Relaxed structures from a DFT study of interstitial H in amorphous In-Zn oxide (In:Zn = 1:1)

They can include metastable forms and reference structures, such as a clean host or a free molecule. Learned potentials proposed many of the starting structures, and made any amorphous part.

A periodic cell (HIn36O90Zn36, charge +1), relaxed in r2SCAN:
163
Lattice="12.7925 0 0 0 12.7925 0 0 0 12.7925" pbc="T T T"
Zn 9.1 9.683 0.103
O 2.913 3.954 0.333
O 8.466 5.938 0.421
In 12.535 0.945 0.592
O 11.317 6.376 0.633
O 1.786 1.411 0.659
Zn 4.801 3.379 0.661
In 6.595 6.838 0.712
In 0.101 8.02 0.704
O 11.9 3.097 0.83
O 7.358 8.887 0.836
O 8.619 2.685 0.87
In 5.753 12.613 0.886
O 3.771 12.066 0.972
O 10.556 0.688 1.231
O 1.335 6.444 1.194
O 7.72 0.044 1.32
O 1.422 10.192 1.258
Zn 12.503 4.975 1.392
In 3.402 9.828 1.911
O 9.477 10.141 1.927
Zn 9.69 6.149 1.961
Zn 7.375 1.905 2.195
In 10.327 2.694 2.203
Zn 2.302 3.489 2.195
In 2.474 0.2 2.31
O 5.828 3.112 2.399
O 0.433 12.61 2.396
O 12.174 8.679 2.482
In 9.499 12.147 2.469
O 5.98 6.756 2.678
O 0.766 4.453 2.895
In 7.573 9.435 2.882
In 0.174 10.525 2.926
O 10.163 4.624 3.02
Zn 2.115 6.355 3.022
O 8.907 7.575 3.013
Zn 10.416 8.792 3.032
O 5.414 9.902 2.961
O 3.124 8.069 3.093
O 5.745 0.236 3.226
O 2.86 1.954 3.329
O 8.803 1.292 3.433
O 3.473 4.804 3.357
In 5.57 4.967 3.54
O 2.978 11.376 3.64
O 11.232 11.665 3.773
O 11.554 2.139 3.947
In 4.816 1.939 4.014
Zn 12.415 0.446 4.064
O 8.306 11.24 4.055
In 4.918 8.133 4.19
Zn 4.908 11.4 4.189
Zn 0.05 3.582 4.418
Zn 7.281 12.788 4.48
O 0.76 9.679 4.84
Zn 10.097 4.925 4.901
O 7.057 8.581 4.858
Zn 9.85 1.763 4.961
Zn 8.795 7.628 4.993
O 10.229 9.113 4.987
O 5.618 3.538 5.126
O 1.625 6.308 5.125
O 4.902 6.301 5.293
In 3.117 4.83 5.445
In 10.022 11.171 5.42
O 0.898 0.094 5.575
O 4.061 0.69 5.615
In 2.149 11.117 5.564
Zn 2.31 1.503 5.727
O 1.617 3.319 5.685
O 3.713 9.379 5.722
O 9.143 3.362 5.793
O 11.796 4.367 5.909
Zn 11.935 9.107 5.869
O 5.925 11.371 5.851
O 9.627 6.363 6.042
In 1.898 8.164 6.011
O 7.317 1.045 6.117
O 10.34 0.441 6.302
Zn 0.228 5.748 6.462
In 7.15 3.16 6.565
In 7.072 9.783 6.553
O 12.504 7.592 6.934
O 11.634 10.846 6.911
Zn 12.241 0.143 7.015
O 8.635 11.033 7.042
In 5.498 0.247 7.083
In 5.48 6.194 7.289
In 10.605 3.259 7.358
O 3.807 4.717 7.412
O 1.863 10.119 7.447
Zn 0.955 3.134 7.587
O 7.169 4.979 7.565
In 8.635 0.299 7.664
O 3.013 7.451 7.673
O 5.964 8.411 7.701
O 2.427 1.768 7.794
In 10.584 6.965 7.794
In 3.889 9.366 7.933
O 5.755 2.242 7.996
O 12.168 2.047 8.063
O 9.48 8.66 8.172
O 0.946 5.011 8.254
Zn 10.189 10.484 8.307
O 4.156 11.682 8.275
O 8.895 2.399 8.442
Zn 0.254 10.514 8.393
O 10.428 4.943 8.536
In 3.909 2.964 8.595
O 0.558 12.448 8.668
O 6.811 12.657 8.859
H 4.81 11.671 8.998
In 2.8 5.929 9.075
In 2.55 0.129 9.16
In 8.396 4.763 9.276
O 5.08 6.254 9.368
O 9.687 12.304 9.377
Zn 12.384 5.285 9.655
O 11.643 10.24 9.674
In 6.264 7.943 9.832
O 11.369 6.894 9.946
In 12.571 1.018 10.039
Zn 9.026 8.557 10.009
O 4.377 9.282 9.961
O 4.234 1.222 10.053
Zn 9.49 1.545 10.075
In 6.271 1.668 10.096
O 8.166 6.7 10.142
O 3.468 4.163 10.241
O 7.437 9.597 10.442
O 6.862 3.715 10.456
O 1.656 1.676 10.606
Zn 11.907 8.59 10.607
In 7.742 11.669 10.567
Zn 5.263 4.977 10.841
O 2.473 6.724 10.997
Zn 10.925 11.479 11.024
O 2.568 11.807 11.043
O 11.026 1.743 11.14
O 7.937 1.032 11.155
O 0.207 4.376 11.213
O 9.627 4.383 11.197
Zn 1.906 3.461 11.332
Zn 4.136 10.767 11.275
Zn 3.685 8.053 11.484
In 9.969 6.443 11.691
O 10.07 8.55 11.68
Zn 11.332 3.56 11.798
O 5.644 7.559 11.814
O 0.499 9.037 11.787
O 5.941 11.476 11.841
O 12.547 12.293 11.796
In 3.21 0.854 12.025
O 9.296 11.463 12.025
Zn 1.115 10.849 12.161
In 7.846 4.051 12.373
Zn 6.097 9.536 12.362
Zn 2.33 5.703 12.559
O 5.091 1.61 12.684
O 5.872 4.861 12.726
Zn 9.013 0.704 12.755
O 4.055 9.444 12.767

A periodic cell (HIn36O90Zn36, charge +1), relaxed in HSE06:
163
Lattice="12.7925 0 0 0 12.7925 0 0 0 12.7925" pbc="T T T"
Zn 9.07 9.682 0.097
O 2.909 3.961 0.338
O 8.448 5.933 0.42
In 12.525 0.927 0.613
O 1.775 1.349 0.631
O 11.29 6.34 0.641
Zn 4.799 3.387 0.659
In 6.58 6.823 0.698
In 0.003 7.948 0.696
O 11.881 3.065 0.833
O 7.335 8.868 0.837
O 8.612 2.683 0.864
In 5.754 12.614 0.878
O 3.803 12.037 1.018
O 10.541 0.672 1.228
O 1.295 6.442 1.207
O 7.704 0.047 1.331
O 1.47 10.315 1.292
Zn 12.483 4.933 1.416
In 3.417 9.843 1.893
O 9.426 10.158 1.924
Zn 9.65 6.124 1.979
Zn 7.367 1.918 2.193
In 10.314 2.676 2.204
Zn 2.309 3.506 2.213
In 2.468 0.183 2.299
O 5.824 3.137 2.397
O 12.146 8.741 2.423
O 0.426 12.636 2.421
In 9.488 12.15 2.477
O 5.976 6.739 2.661
O 0.761 4.442 2.913
In 7.562 9.428 2.875
In 0.179 10.542 2.913
O 10.152 4.599 3.026
Zn 2.125 6.377 3.014
O 8.915 7.59 3.004
O 3.149 8.079 3.05
Zn 10.401 8.837 3.028
O 5.415 9.9 2.962
O 5.759 0.27 3.237
O 2.886 1.945 3.28
O 8.807 1.302 3.429
O 3.475 4.817 3.382
In 5.568 4.974 3.545
O 2.986 11.408 3.68
O 11.223 11.653 3.765
O 11.546 2.135 3.949
In 4.816 1.966 4.002
Zn 12.402 0.439 4.084
O 8.305 11.249 4.062
In 4.907 8.135 4.177
Zn 4.918 11.425 4.161
Zn 0.046 3.57 4.438
Zn 7.298 0.024 4.464
O 7.054 8.587 4.847
O 0.754 9.663 4.82
Zn 10.106 4.904 4.92
Zn 9.854 1.758 4.971
Zn 8.807 7.641 4.979
O 10.235 9.125 4.98
O 5.678 3.543 5.097
O 1.629 6.326 5.14
O 4.906 6.316 5.291
In 3.104 4.851 5.45
In 10.019 11.166 5.418
O 0.903 0.087 5.59
O 4.096 0.786 5.63
In 2.123 11.093 5.551
O 1.632 3.323 5.694
O 3.697 9.345 5.718
Zn 2.314 1.496 5.761
O 9.161 3.348 5.818
O 11.806 4.356 5.948
Zn 11.933 9.102 5.869
O 5.888 11.373 5.853
O 9.649 6.379 6.019
In 1.885 8.165 6.04
O 7.33 1.037 6.123
O 10.338 0.409 6.291
Zn 0.235 5.748 6.478
In 7.041 9.801 6.52
In 7.168 3.152 6.553
O 12.495 7.584 6.941
O 11.636 10.84 6.911
Zn 12.242 0.149 7.026
O 8.626 11.003 7.028
In 5.507 0.256 7.063
In 5.505 6.194 7.267
In 10.595 3.267 7.401
O 3.828 4.723 7.393
O 1.862 10.112 7.426
Zn 0.946 3.141 7.591
O 7.161 4.967 7.552
In 8.639 0.269 7.652
O 2.991 7.465 7.695
O 5.966 8.423 7.688
O 2.433 1.787 7.817
In 10.584 6.938 7.794
In 3.889 9.363 7.914
O 5.766 2.249 7.981
O 12.163 2.048 8.066
O 9.534 8.635 8.21
O 0.973 5.019 8.283
Zn 10.2 10.467 8.303
O 4.152 11.7 8.263
O 8.904 2.335 8.427
Zn 0.259 10.535 8.389
O 10.326 4.96 8.516
In 3.929 2.97 8.574
O 0.59 12.46 8.677
O 6.803 12.644 8.843
H 4.826 11.689 8.96
In 2.851 5.928 9.064
In 2.579 0.15 9.169
In 8.363 4.797 9.275
O 5.104 6.258 9.34
O 9.663 12.268 9.37
O 11.66 10.246 9.683
Zn 12.562 5.398 9.767
In 6.244 7.961 9.824
O 4.37 9.28 9.938
In 12.605 1.01 10.049
In 6.303 1.669 10.035
O 11.391 6.874 9.976
Zn 9.007 8.535 10.021
O 4.266 1.24 10.056
Zn 9.497 1.506 10.068
O 3.499 4.162 10.215
O 8.135 6.702 10.16
O 6.89 3.705 10.444
O 7.427 9.594 10.429
O 1.679 1.674 10.601
Zn 11.887 8.603 10.62
In 7.725 11.659 10.559
Zn 5.286 4.973 10.822
O 2.467 6.705 10.977
Zn 10.912 11.482 11.021
O 2.58 11.818 11.043
O 7.926 1.015 11.138
O 11.053 1.768 11.085
O 9.639 4.394 11.214
Zn 1.959 3.437 11.34
O 0.275 4.415 11.311
Zn 4.137 10.758 11.262
Zn 3.679 8.041 11.465
In 9.952 6.432 11.697
O 10.058 8.526 11.695
Zn 11.357 3.563 11.79
O 5.633 7.545 11.803
O 5.941 11.463 11.846
O 12.531 12.304 11.799
O 0.452 9.035 11.855
In 3.219 0.837 12.026
O 9.274 11.453 12.01
Zn 1.099 10.854 12.191
In 7.861 4.048 12.366
Zn 6.074 9.521 12.371
Zn 2.239 5.693 12.546
O 5.05 1.593 12.728
O 5.893 4.845 12.702
O 4.04 9.434 12.749
Zn 8.982 0.689 12.76

A periodic cell (HIn36O90Zn36, charge +1), relaxed in r2SCAN:
163
Lattice="12.7925 0 0 0 12.7925 0 0 0 12.7925" pbc="T T T"
Zn 9.082 9.686 0.154
O 2.903 3.972 0.337
O 8.474 5.966 0.42
In 12.549 0.96 0.545
O 1.802 1.411 0.599
O 11.325 6.45 0.62
Zn 4.787 3.395 0.667
O 11.951 3.155 0.807
In 6.622 6.864 0.759
In 0.18 8.126 0.774
O 8.677 2.774 0.897
O 7.323 8.967 0.922
In 5.792 12.688 0.853
O 3.822 12.106 1.006
O 10.588 0.751 1.243
O 1.356 6.481 1.188
O 1.4 10.164 1.246
O 7.764 0.116 1.3
Zn 12.55 5.046 1.36
Zn 9.735 6.18 1.948
In 3.381 9.862 1.937
O 9.494 10.178 1.951
Zn 7.42 1.986 2.178
In 10.406 2.76 2.198
Zn 2.318 3.542 2.218
In 2.455 0.239 2.276
O 5.845 3.151 2.383
O 0.423 12.639 2.358
In 9.547 12.181 2.456
O 12.238 8.722 2.568
O 6.033 6.795 2.72
O 0.772 4.504 2.898
O 8.94 7.628 2.949
O 10.156 4.656 3.031
Zn 2.157 6.4 3.025
O 3.22 8.066 3.035
Zn 10.46 8.842 3.038
In 7.58 9.532 2.966
In 0.308 10.561 3.034
O 5.4 10.041 3.071
O 5.813 0.292 3.159
O 2.893 1.967 3.32
O 8.816 1.327 3.446
O 3.487 4.822 3.353
In 5.584 5.006 3.574
O 2.809 11.37 3.621
O 11.258 11.702 3.779
O 11.6 2.148 3.925
In 4.854 1.966 3.993
Zn 4.732 11.648 4.032
Zn 12.486 0.456 4.075
O 8.303 11.318 4.065
In 4.947 8.192 4.258
Zn 7.379 0.162 4.388
Zn 0.086 3.593 4.417
Zn 9.933 1.76 4.949
Zn 10.045 4.865 4.918
Zn 8.815 7.579 4.882
O 7.102 8.631 4.9
O 0.836 9.727 4.92
O 10.235 9.109 5
O 5.651 3.515 5.123
O 1.646 6.354 5.159
O 4.915 6.286 5.28
O 4.24 0.44 5.434
In 3.111 4.845 5.443
In 10.054 11.189 5.406
O 0.941 0.097 5.591
O 1.665 3.276 5.634
Zn 2.427 1.429 5.718
O 3.735 9.396 5.679
O 9.107 3.286 5.807
Zn 11.995 9.117 5.838
In 2.259 11.141 5.805
O 11.782 4.35 5.898
O 9.486 6.301 6.018
In 1.971 8.159 6.149
O 7.199 0.847 6.17
O 10.363 0.478 6.331
Zn 0.209 5.756 6.43
In 7.105 3.02 6.609
In 7.473 9.396 6.837
O 12.393 7.546 6.922
O 11.657 10.84 6.893
Zn 12.264 0.12 7.01
O 8.737 11.062 7.04
In 5.455 6.107 7.317
O 5.906 10.676 7.288
In 5.435 12.739 7.267
In 10.597 3.223 7.358
O 3.793 4.657 7.405
Zn 0.973 3.147 7.534
O 1.772 9.803 7.517
O 7.118 4.84 7.602
O 3.526 11.772 7.639
In 8.638 0.284 7.692
O 2.413 1.767 7.728
In 10.515 6.929 7.708
O 3.306 7.425 7.655
O 6.221 8.015 7.798
In 4.164 9.515 7.825
O 5.692 2.113 7.985
O 9.344 8.65 8.005
O 12.19 2.07 8.072
O 0.955 5.042 8.225
Zn 10.217 10.51 8.272
Zn 0.241 10.426 8.407
O 8.883 2.397 8.454
O 10.406 4.936 8.508
In 3.889 2.908 8.591
O 0.486 12.383 8.679
O 6.897 12.735 8.996
In 2.511 0.068 9.077
In 2.836 5.934 9.062
H 6.87 10.125 9.142
In 8.376 4.726 9.265
O 9.747 12.373 9.432
O 5.045 6.103 9.468
Zn 12.366 5.326 9.601
O 11.56 10.181 9.652
O 11.281 6.916 9.908
In 6.219 7.772 9.901
Zn 9.008 8.503 9.875
O 4.468 9.271 9.909
O 7.393 9.789 9.904
In 12.547 1.008 10.011
O 4.221 1.116 10.014
Zn 9.508 1.582 10.093
In 6.247 1.669 10.131
O 8.148 6.699 10.145
O 3.411 4.091 10.242
O 6.848 3.692 10.486
O 1.637 1.665 10.562
Zn 11.869 8.565 10.628
In 7.809 11.792 10.681
Zn 5.187 4.835 10.894
O 2.488 6.744 10.983
Zn 10.938 11.472 11.009
O 2.598 11.773 11.01
Zn 4.236 10.805 11.104
O 7.97 1.131 11.235
O 11.05 1.771 11.173
O 0.196 4.446 11.184
O 9.614 4.403 11.184
Zn 1.848 3.448 11.318
Zn 3.652 8.125 11.432
O 9.886 8.582 11.591
In 9.958 6.464 11.69
Zn 11.344 3.604 11.781
O 0.437 9.066 11.784
O 12.555 12.283 11.777
O 5.672 7.699 11.898
O 6.008 11.423 11.879
In 3.206 0.842 11.954
Zn 1.154 10.852 12.133
O 9.327 11.442 12.063
In 7.843 4.078 12.374
Zn 2.33 5.717 12.538
O 5.103 1.646 12.603
O 5.871 4.892 12.746
O 3.929 9.53 12.729
Zn 5.895 9.582 12.653
Zn 9.074 0.841 12.787

A periodic cell (HIn36O90Zn36, charge +1), relaxed in HSE06:
163
Lattice="12.7925 0 0 0 12.7925 0 0 0 12.7925" pbc="T T T"
Zn 9.054 9.695 0.146
O 2.887 3.968 0.331
O 8.464 5.963 0.419
In 12.545 0.928 0.573
O 1.802 1.299 0.576
O 11.322 6.443 0.627
Zn 4.779 3.397 0.695
O 11.945 3.119 0.807
In 6.618 6.854 0.754
In 0.168 8.121 0.781
O 8.671 2.763 0.879
O 7.306 8.954 0.928
In 5.778 12.658 0.866
O 10.575 0.731 1.231
O 1.35 6.498 1.202
O 3.899 11.942 1.226
O 7.738 0.115 1.311
O 1.419 10.179 1.266
Zn 12.531 5.031 1.377
In 3.399 9.855 1.921
O 9.464 10.195 1.941
Zn 9.721 6.168 1.957
Zn 7.414 1.989 2.176
In 10.398 2.738 2.189
Zn 2.323 3.562 2.232
In 2.468 0.216 2.278
O 5.852 3.172 2.397
O 0.438 12.63 2.381
O 12.23 8.754 2.546
In 9.545 12.183 2.462
O 6.034 6.77 2.707
O 0.767 4.504 2.904
O 8.956 7.642 2.94
O 10.158 4.631 3.021
Zn 2.171 6.424 3.027
O 3.245 8.082 3.03
Zn 10.456 8.883 3.029
In 7.584 9.526 2.967
In 0.329 10.557 3.044
O 5.427 10.007 3.092
O 5.833 0.314 3.2
O 2.932 1.967 3.25
O 8.832 1.333 3.434
O 3.489 4.841 3.377
In 5.584 5.01 3.587
O 2.792 11.392 3.704
O 11.258 11.691 3.772
O 11.604 2.14 3.913
Zn 4.724 11.654 3.946
In 4.854 1.982 3.996
Zn 12.487 0.443 4.087
O 8.32 11.317 4.062
In 4.956 8.196 4.263
Zn 7.402 0.163 4.389
Zn 0.088 3.582 4.424
Zn 9.947 1.754 4.946
Zn 10.064 4.845 4.917
Zn 8.838 7.59 4.87
O 7.121 8.63 4.906
O 0.838 9.713 4.921
O 10.252 9.116 4.994
O 5.693 3.519 5.107
O 1.649 6.374 5.181
O 4.925 6.298 5.285
In 3.1 4.867 5.449
In 10.065 11.181 5.4
O 4.237 0.519 5.458
O 0.936 0.102 5.618
O 1.685 3.279 5.635
O 3.738 9.376 5.691
Zn 2.433 1.423 5.764
O 9.128 3.273 5.819
Zn 12.002 9.108 5.846
In 2.245 11.139 5.81
O 11.797 4.339 5.923
O 9.503 6.298 5.994
O 7.211 0.846 6.171
In 1.99 8.171 6.155
O 10.361 0.453 6.316
Zn 0.207 5.769 6.445
In 7.127 3.022 6.59
In 7.458 9.402 6.831
O 12.361 7.539 6.943
O 11.657 10.838 6.898
Zn 12.26 0.127 7.024
O 8.736 11.044 7.017
In 5.437 12.736 7.224
In 5.479 6.105 7.307
O 5.892 10.674 7.272
In 10.584 3.234 7.383
O 3.807 4.674 7.389
Zn 0.954 3.16 7.528
O 1.773 9.817 7.508
O 7.122 4.828 7.6
O 3.529 11.794 7.635
In 8.644 0.261 7.668
In 10.491 6.923 7.697
O 3.292 7.443 7.672
O 2.407 1.795 7.759
O 6.231 8.011 7.797
In 4.162 9.523 7.818
O 5.692 2.128 7.944
O 9.335 8.637 8.012
O 12.175 2.076 8.074
O 0.966 5.054 8.242
Zn 10.213 10.491 8.262
O 8.875 2.359 8.437
Zn 0.238 10.449 8.406
O 10.356 4.949 8.499
In 3.901 2.928 8.566
O 0.509 12.401 8.697
O 6.892 12.72 8.957
In 2.535 0.09 9.071
In 2.857 5.941 9.052
H 6.859 10.111 9.148
In 8.363 4.757 9.27
O 5.058 6.101 9.449
O 9.716 12.349 9.417
Zn 12.403 5.382 9.628
O 11.557 10.185 9.653
O 11.266 6.918 9.924
In 6.209 7.77 9.891
Zn 8.994 8.486 9.882
O 4.469 9.278 9.893
O 7.384 9.788 9.905
In 12.569 1.02 10.015
O 4.26 1.178 10.01
In 6.305 1.691 10.004
Zn 9.499 1.541 10.077
O 8.123 6.701 10.149
O 3.423 4.099 10.213
O 1.644 1.697 10.543
O 6.868 3.689 10.473
Zn 11.846 8.58 10.642
In 7.775 11.792 10.667
Zn 5.199 4.831 10.88
O 2.502 6.721 10.977
Zn 10.918 11.485 10.998
O 2.625 11.826 11.027
O 11.05 1.775 11.123
Zn 4.229 10.802 11.109
O 7.938 1.117 11.21
O 9.613 4.423 11.194
O 0.185 4.465 11.203
Zn 1.843 3.493 11.272
Zn 3.659 8.116 11.402
O 9.873 8.57 11.6
In 9.961 6.464 11.707
Zn 11.338 3.587 11.78
O 0.413 9.075 11.813
O 12.54 12.294 11.776
In 3.193 0.921 11.897
O 5.678 7.678 11.888
O 6 11.414 11.887
O 9.293 11.444 12.038
Zn 1.144 10.868 12.154
In 7.851 4.081 12.37
Zn 2.311 5.727 12.556
Zn 5.885 9.562 12.646
O 4.996 1.594 12.737
O 5.88 4.868 12.731
O 3.92 9.508 12.706
Zn 9.033 0.819 12.786

A periodic cell (HIn36O90Zn36, charge -1), relaxed in r2SCAN:
163
Lattice="12.7925 0 0 0 12.7925 0 0 0 12.7925" pbc="T T T"
Zn 9.024 9.655 0.036
O 5.977 4.647 0.065
O 2.896 3.93 0.31
O 8.468 5.931 0.335
In 12.45 1.01 0.386
O 1.743 1.342 0.571
O 11.348 6.41 0.596
In 6.547 6.698 0.631
Zn 4.751 3.295 0.701
In 0.129 8.032 0.705
O 7.286 8.781 0.841
O 11.927 3.141 0.944
O 3.742 11.958 1.038
In 5.698 12.584 1.032
O 10.486 0.708 1.146
O 1.632 6.711 1.125
O 1.416 10.161 1.233
O 7.689 0.082 1.332
O 8.547 3.014 1.264
Zn 12.21 5.002 1.694
O 9.443 10.189 1.825
Zn 9.611 6.164 1.89
In 3.374 9.858 1.942
In 10.331 2.679 2.245
Zn 2.282 3.498 2.155
In 2.405 0.199 2.269
Zn 7.386 1.885 2.296
O 0.366 12.627 2.318
O 5.738 2.951 2.461
O 12.179 8.714 2.47
In 9.499 12.189 2.479
O 6.012 6.623 2.633
O 0.812 4.581 2.91
O 8.915 7.629 2.945
In 7.607 9.471 2.85
O 5.42 9.867 2.925
In 0.197 10.562 2.918
O 10.444 4.763 2.955
Zn 2.14 6.305 2.953
Zn 10.418 8.86 2.976
O 5.743 0.079 3.337
O 2.84 1.945 3.28
O 3.474 4.79 3.329
O 3.106 8.099 3.358
O 8.87 1.264 3.472
In 5.572 4.826 3.507
O 2.902 11.386 3.641
O 11.238 11.698 3.751
Zn 12.43 0.501 4.002
O 11.584 2.209 3.976
O 8.356 11.209 4.038
In 4.773 1.792 4.064
In 5.125 8.037 4.053
Zn 4.835 11.22 4.377
Zn 0.084 3.657 4.457
Zn 7.236 12.624 4.683
O 0.823 9.695 4.802
Zn 10.176 4.937 4.858
Zn 8.852 7.659 4.921
O 7.107 8.61 4.861
O 10.296 9.12 4.941
Zn 9.873 1.752 5.014
O 5.591 3.436 5.129
O 1.622 6.318 5.144
O 4.935 6.27 5.19
In 3.11 4.813 5.409
In 10.086 11.182 5.421
O 0.883 0.162 5.546
In 2.307 8.228 5.529
In 2.135 11.221 5.636
O 4.047 0.587 5.688
O 1.626 3.319 5.683
O 3.892 9.656 5.656
Zn 2.341 1.516 5.839
O 9.176 3.38 5.763
Zn 12.047 9.048 5.846
O 9.544 6.327 5.95
O 6.095 11.343 5.923
O 11.841 4.473 5.954
O 10.425 0.443 6.312
O 7.413 0.979 6.255
In 7.158 3.096 6.549
Zn 0.262 5.906 6.541
In 7.239 9.713 6.663
O 11.638 10.761 6.875
Zn 12.27 0.228 7.008
O 12.287 7.59 7.054
O 8.735 11.121 7.075
In 5.523 0.127 7.248
In 5.447 6.296 7.194
In 10.607 3.375 7.389
O 3.815 4.702 7.351
O 7.069 4.982 7.422
O 3.258 7.493 7.405
O 1.841 10.046 7.379
Zn 1 3.244 7.631
In 8.861 0.375 7.847
O 2.467 1.867 7.837
In 10.44 6.914 7.755
O 5.984 8.473 7.772
In 3.896 9.525 7.902
O 5.797 2.178 8.02
O 12.209 2.167 8.018
O 9.177 8.546 8.033
Zn 10.18 10.248 8.209
O 4.095 11.687 8.205
O 1.001 5.127 8.302
Zn 0.258 10.504 8.333
O 8.904 2.5 8.499
O 10.14 5.019 8.503
In 4.006 3.009 8.628
O 0.632 12.442 8.551
In 2.905 6.014 8.928
In 2.635 0.114 9.11
O 7.057 12.758 9.061
In 8.186 4.805 9.188
O 5.062 6.159 9.254
O 10.346 0.182 9.427
H 8.912 10.573 9.517
O 11.593 10.229 9.577
In 12.48 0.946 9.903
In 6.026 7.839 9.921
Zn 8.782 8.584 9.942
Zn 0.122 5.75 9.952
O 11.388 6.874 9.991
O 4.201 9.131 9.979
O 4.304 1.276 10.103
In 6.369 1.719 10.153
O 3.473 4.211 10.24
O 8.066 6.691 10.161
Zn 9.688 1.971 10.273
O 6.744 3.829 10.407
O 1.628 1.59 10.55
Zn 11.781 8.647 10.622
In 7.524 11.375 10.557
O 2.183 6.716 10.797
O 7.117 9.333 10.819
Zn 10.79 11.557 10.826
Zn 5.172 5.053 11.013
O 2.563 11.758 11.039
O 9.711 4.307 11.229
Zn 4.119 10.683 11.168
O 11.361 1.955 11.302
Zn 2.009 3.322 11.284
O 8.087 1.691 11.405
O 0.464 4.558 11.425
Zn 3.422 7.956 11.54
In 9.911 6.417 11.595
O 9.935 8.553 11.564
O 12.448 12.221 11.723
O 5.269 7.039 11.797
O 0.432 9.044 11.76
Zn 11.528 3.782 11.905
O 5.855 11.48 11.909
O 9.151 11.496 11.912
In 3.212 0.78 11.987
Zn 1.041 10.859 12.119
In 7.909 3.86 12.326
Zn 1.974 5.587 12.435
Zn 5.959 9.525 12.528
Zn 8.95 0.55 12.688
O 5.026 1.514 12.784
O 4.027 9.323 12.782

A periodic cell (HIn36O90Zn36, charge -1), relaxed in HSE06:
163
Lattice="12.7925 0 0 0 12.7925 0 0 0 12.7925" pbc="T T T"
O 4.967 1.487 0.045
O 6 4.634 0.026
Zn 9.005 9.668 0.031
O 2.902 3.923 0.305
O 8.478 5.928 0.331
In 12.441 0.992 0.402
O 1.727 1.293 0.574
O 11.358 6.404 0.616
In 6.565 6.68 0.597
Zn 4.767 3.298 0.69
In 0.119 8.012 0.72
O 7.27 8.768 0.854
O 11.922 3.116 0.952
In 5.689 12.578 1.037
O 10.483 0.692 1.146
O 1.646 6.728 1.127
O 3.762 11.911 1.093
O 8.563 2.992 1.228
O 7.671 0.081 1.344
O 1.439 10.165 1.255
Zn 12.184 4.972 1.722
O 9.417 10.216 1.82
Zn 9.615 6.176 1.893
In 3.39 9.86 1.937
In 10.325 2.666 2.242
Zn 2.282 3.482 2.151
In 2.409 0.177 2.268
Zn 7.395 1.893 2.281
O 0.375 12.609 2.341
O 12.173 8.749 2.448
O 5.745 2.952 2.454
In 9.499 12.201 2.493
O 6.037 6.555 2.597
In 7.618 9.49 2.845
O 0.817 4.571 2.913
Zn 2.145 6.282 2.946
O 8.932 7.657 2.934
O 5.426 9.843 2.938
In 0.227 10.556 2.929
O 10.428 4.747 2.956
Zn 10.419 8.913 2.975
O 2.865 1.926 3.247
O 5.732 0.072 3.345
O 3.484 4.779 3.348
O 3.159 8.09 3.36
O 8.893 1.286 3.452
In 5.574 4.796 3.513
O 2.865 11.385 3.669
O 11.236 11.682 3.754
Zn 12.426 0.487 4.011
O 11.586 2.2 3.972
In 5.191 7.973 3.965
O 8.364 11.217 4.042
In 4.778 1.788 4.05
Zn 4.794 11.202 4.385
Zn 0.083 3.645 4.468
Zn 7.208 12.601 4.692
O 7.112 8.616 4.845
O 0.836 9.648 4.808
Zn 10.174 4.921 4.87
Zn 8.876 7.677 4.905
O 10.309 9.129 4.942
Zn 9.876 1.744 5.014
O 5.637 3.416 5.105
O 1.64 6.322 5.14
O 4.952 6.282 5.176
In 3.098 4.809 5.408
In 10.092 11.177 5.426
In 2.378 8.212 5.475
O 0.878 0.154 5.57
O 4.076 0.651 5.701
O 1.635 3.312 5.685
O 3.824 9.736 5.704
In 2.077 11.191 5.659
O 9.185 3.366 5.78
Zn 2.342 1.5 5.868
O 9.53 6.327 5.936
Zn 12.056 9.04 5.865
O 6.07 11.35 5.924
O 11.843 4.471 5.969
O 10.419 0.428 6.311
O 7.416 0.97 6.259
In 7.169 3.086 6.543
Zn 0.273 5.914 6.544
In 7.199 9.73 6.637
O 11.632 10.752 6.882
Zn 12.262 0.254 7.034
O 12.258 7.568 7.059
O 8.72 11.098 7.052
In 5.516 0.139 7.241
In 5.455 6.31 7.172
O 3.828 4.711 7.328
In 10.596 3.384 7.407
O 7.052 4.975 7.402
O 3.251 7.517 7.39
O 1.823 10.114 7.45
Zn 0.994 3.256 7.632
In 10.424 6.903 7.739
In 8.86 0.357 7.839
O 5.979 8.482 7.753
O 2.468 1.882 7.858
In 3.85 9.553 7.915
O 5.797 2.185 8.005
O 12.198 2.189 8.032
O 9.197 8.523 8.069
Zn 10.171 10.226 8.203
O 4.11 11.719 8.233
O 1.024 5.142 8.304
Zn 0.229 10.545 8.374
O 8.906 2.48 8.484
O 10.101 5.027 8.495
In 4.016 3.018 8.609
O 0.631 12.48 8.58
In 2.921 6.026 8.902
In 2.644 0.131 9.121
O 7.061 12.759 9.055
In 8.155 4.841 9.164
O 5.065 6.184 9.223
O 10.351 0.186 9.409
H 8.877 10.6 9.498
O 11.565 10.227 9.598
In 12.49 0.962 9.924
In 6.012 7.86 9.898
Zn 0.169 5.792 9.973
O 11.396 6.862 10.025
Zn 8.774 8.561 9.961
O 4.198 9.146 9.971
O 4.324 1.315 10.112
In 6.393 1.733 10.102
O 3.493 4.228 10.204
O 8.038 6.683 10.169
Zn 9.683 1.956 10.259
O 6.767 3.829 10.38
In 7.507 11.371 10.545
O 1.64 1.604 10.555
Zn 11.756 8.65 10.644
O 2.191 6.707 10.777
O 7.103 9.333 10.805
Zn 10.773 11.578 10.82
Zn 5.198 5.059 10.979
O 2.571 11.78 11.053
Zn 2.027 3.352 11.247
O 9.733 4.318 11.248
Zn 4.114 10.69 11.187
O 11.356 1.949 11.298
O 8.077 1.692 11.391
O 0.476 4.562 11.431
Zn 3.435 7.952 11.523
In 9.924 6.407 11.601
O 9.917 8.533 11.586
O 12.441 12.228 11.731
O 5.285 7.037 11.779
O 0.401 9.045 11.798
Zn 11.544 3.767 11.909
O 5.86 11.47 11.918
O 9.124 11.501 11.898
In 3.195 0.804 11.979
Zn 1.029 10.86 12.144
In 7.931 3.859 12.305
Zn 1.969 5.586 12.447
Zn 5.961 9.513 12.52
Zn 8.923 0.549 12.696
O 4.03 9.31 12.781
